Relaxed crystal structures

MnC2O4·2H2O (C2/c), relaxed in r2SCAN+U+rVV10:
{"group": "C2/c", "cell": {"a": 11.062, "b": 5.665, "c": 9.366, "beta": 124.23}, "sites": [["Mn", "4e", 0, 0.0549, 0.25], ["H", "8f", 0.1774, 0.1636, 0.1473], ["H", "8f", 0.2236, 0.3823, 0.6508], ["C", "8f", 0.0513, 0.444, 0.8503], ["O", "8f", 0.0884, 0.3589, 0.4245], ["O", "8f", 0.0893, 0.2465, 0.923], ["O", "8f", 0.1929, 0.0577, 0.2388]]}

Mn(HCO2)2 (P21/c), relaxed in r2SCAN+U+rVV10:
{"group": "P2_1/c", "cell": {"a": 7.029, "b": 4.763, "c": 5.883, "beta": 110.45}, "sites": [["Mn", "2a", 0, 0, 0], ["C", "4e", 0.2759, 0.0016, 0.538], ["O", "4e", 0.2705, 0.26, 0.5647], ["O", "4e", 0.1371, 0.8592, 0.3801], ["H", "4e", 0.4088, 0.8849, 0.6566]]}

Mn(HCO3)2 (P21/c), relaxed in r2SCAN+U+rVV10:
{"group": "P2_1/c", "cell": {"a": 8.775, "b": 4.571, "c": 5.94, "beta": 117.18}, "sites": [["Mn", "2a", 0, 0, 0], ["C", "4e", 0.2436, 1.0068, 0.5661], ["O", "4e", 0.2336, 0.2711, 0.6078], ["O", "4e", 0.1219, 0.8555, 0.3971], ["O", "4e", 0.3918, 0.8747, 0.7101], ["H", "4e", 0.3904, 0.6702, 0.6612]]}

MnC2O5 (Fd-3m), relaxed in r2SCAN+U+rVV10:
{"group": "Fd-3m", "origin": 2, "cell": {"a": 10.253}, "sites": [["Mn", "16d", 0.5, 0.5, 0.5], ["C", "32e", 0.206, 0.206, 0.206], ["O", "32e", 0.28, 0.28, 0.28], ["O", "48f", 0.2832, 0.125, 0.125]]}

MnCO3·2H2O (C2/c), relaxed in r2SCAN+U+rVV10:
{"group": "C2/c", "cell": {"a": 10.94, "b": 4.764, "c": 7.475, "beta": 108.94}, "sites": [["Mn", "4a", 0, 0, 0], ["C", "4e", 0, 0.4909, 0.25], ["O", "4e", 0, 0.7624, 0.25], ["O", "8f", 0.074, 0.6415, 0.8942], ["O", "8f", 0.2112, 0.072, 0.1476], ["H", "8f", 0.2417, 0.2513, 0.2106], ["H", "8f", 0.277, 0.0152, 0.0904]]}

MnCO3·H2O (P21/c), relaxed in r2SCAN+U+rVV10:
{"group": "P2_1/c", "cell": {"a": 8.083, "b": 4.77, "c": 7.509, "beta": 98.52}, "sites": [["Mn", "4e", 0.1755, 0.2492, 0.8286], ["C", "4e", 0.1781, 0.7451, 0.5767], ["O", "4e", 0.1805, 0.0155, 0.5787], ["O", "4e", 0.2728, 0.6105, 0.4845], ["O", "4e", 0.082, 0.6128, 0.6711], ["O", "4e", 0.449, 0.3224, 0.8252], ["H", "4e", 0.4887, 0.5016, 0.7834], ["H", "4e", 0.5331, 0.2667, 0.9278]]}

Mn(HCO3)2 (C2/c), relaxed in r2SCAN+U+rVV10:
{"group": "C2/c", "cell": {"a": 6.676, "b": 4.991, "c": 11.947, "beta": 79.19}, "sites": [["Mn", "4e", 0, 0.4564, 0.25], ["C", "8f", 0.3756, 0.3965, 0.3774], ["O", "8f", 0.2885, 0.3203, 0.2972], ["O", "8f", 0.3843, 0.6585, 0.3962], ["O", "8f", 0.4593, 0.2313, 0.4332], ["H", "8f", 0.5523, 0.3033, 0.5327]]}

Mn(HCO3)2 (C2/c), relaxed in r2SCAN+U+rVV10:
{"group": "C2/c", "cell": {"a": 6.655, "b": 4.986, "c": 12.072, "beta": 100.73}, "sites": [["Mn", "4e", 0, 0.0989, 0.25], ["H", "8f", 0.0268, 0.2781, 0.5056], ["C", "8f", 0.1215, 0.3779, 0.8745], ["O", "8f", 0.0423, 0.1979, 0.9349], ["O", "8f", 0.106, 0.3749, 0.3929], ["O", "8f", 0.2048, 0.2751, 0.7983]]}

Mn(HCO3)2 (P21/c), relaxed in r2SCAN+U+rVV10:
{"group": "P2_1/c", "cell": {"a": 7.785, "b": 4.768, "c": 5.908, "beta": 110.21}, "sites": [["Mn", "2a", 0, 0, 0], ["C", "4e", 0.2489, 0.0099, 0.5227], ["O", "4e", 0.243, 0.2693, 0.5457], ["O", "4e", 0.122, 0.8602, 0.3793], ["O", "4e", 0.3994, 0.8702, 0.6541], ["H", "4e", 0.4894, 0.002, 0.7565]]}

Mn(HCO3)2 (Pbca), relaxed in r2SCAN+U+rVV10:
{"group": "Pbca", "cell": {"a": 15.209, "b": 4.7, "c": 5.918}, "sites": [["Mn", "4a", 0, 0, 0], ["C", "8c", 0.1234, 0.0104, 0.3934], ["O", "8c", 0.1174, 0.2633, 0.4541], ["O", "8c", 0.0608, 0.8572, 0.3178], ["O", "8c", 0.202, 0.8823, 0.4024], ["H", "8c", 0.2473, 0.0229, 0.44]]}
